Relaxed point defects in Lu2CoTe2Se2O14 (P-1)

Each is one defect in a periodic cell, named by the atoms that it adds and removes. Nearby atoms may have rearranged, and its site needn't be the most stable one. Unless it was free, the lattice is the bulk crystal's, which may come from another functional.

One O vacancy (Co4Lu8O55Se8Te8, net moment 12 μB), relaxed in r2SCAN+U:
83
Lattice="-6.4626 8.0979 -0.1322 -7.8743 -3.5097 6.9258 -8.0438 -2.3584 20.7738" pbc="T T T"
Co -6.459 8.067 -0.1
Te -2.655 1.541 1.076
O -4.962 4.488 1.793
Se -6.381 5.32 1.811
O -3.378 2.006 2.749
Lu -5.019 0.495 3.281
O -9.008 6.223 3.79
O -5.48 2.541 4.107
O -6.754 0.287 4.744
O -3.864 0.069 5.081
Se -8.913 7.265 5.11
O -7.749 3.885 5.231
O -10.513 4.486 5.706
Te -6.178 2.993 5.792
O -7.68 -1.5 6.494
Co -8.871 4.463 6.878
O -9.023 2.467 7.308
O -12.584 4.621 7.935
Te -5.069 -1.911 8.029
O -9.855 5.438 8.405
O -8.954 -2.813 8.602
O -7.324 1.002 8.793
Se -8.752 1.809 8.795
O -9.947 0.725 9.091
O -5.758 -1.519 9.73
O -14.161 2.913 9.94
O -8.687 2.977 9.939
Lu -7.52 -2.987 10.265
Lu -11.644 0.487 10.576
Lu -6.129 0.5 10.636
O -11.354 2.693 10.687
O -7.836 -0.951 11.083
O -10.087 4.916 11.568
O -9.134 -3.209 11.734
Se -11.27 3.812 11.879
O -12.699 4.621 11.926
O -10.116 0.346 12.168
O -12.898 0.988 12.651
O -7.397 0.99 12.69
Te -8.554 -0.519 12.766
O -10.971 3.117 13.342
Co -11.183 1.085 13.817
O -11.415 -0.947 14.294
O -15.029 1.195 14.908
Te -13.837 2.679 14.876
O -9.499 1.194 15.018
O -12.29 1.811 15.472
O -9.725 -2.502 15.715
Se -11.14 -1.656 15.753
O -13.299 5.359 15.902
O -12.339 -2.746 16.039
O -14.566 3.121 16.552
O -11.03 -0.542 16.947
Lu -16.276 1.667 17.018
Lu -10.734 1.682 17.062
Lu -14.964 5.136 17.433
O -13.73 -0.795 17.65
O -8.218 -0.765 17.683
O -16.654 3.658 17.915
O -12.434 1.418 18.551
Se -13.637 0.331 18.837
O -15.058 1.161 18.84
O -13.418 4.999 19.004
O -12.468 -3.138 19.13
O -9.751 -2.479 19.643
Te -17.365 4.113 19.602
O -13.373 -0.363 20.306
Co -13.57 -2.408 20.787
O -14.691 3.668 21.121
O -13.773 -4.453 21.225
O -11.836 -2.334 21.922
Te -16.192 -0.824 21.863
O -14.632 -1.694 22.45
O -18.544 2.105 22.524
Se -19.963 2.935 22.552
O -15.638 1.886 22.864
O -16.907 -0.351 23.539
O -13.41 -4.063 23.89
Lu -17.314 1.708 24.374
O -19.017 0.186 24.856
Se -15.996 -3.157 25.803
O -17.423 -2.338 25.827
Te -19.737 0.626 26.536
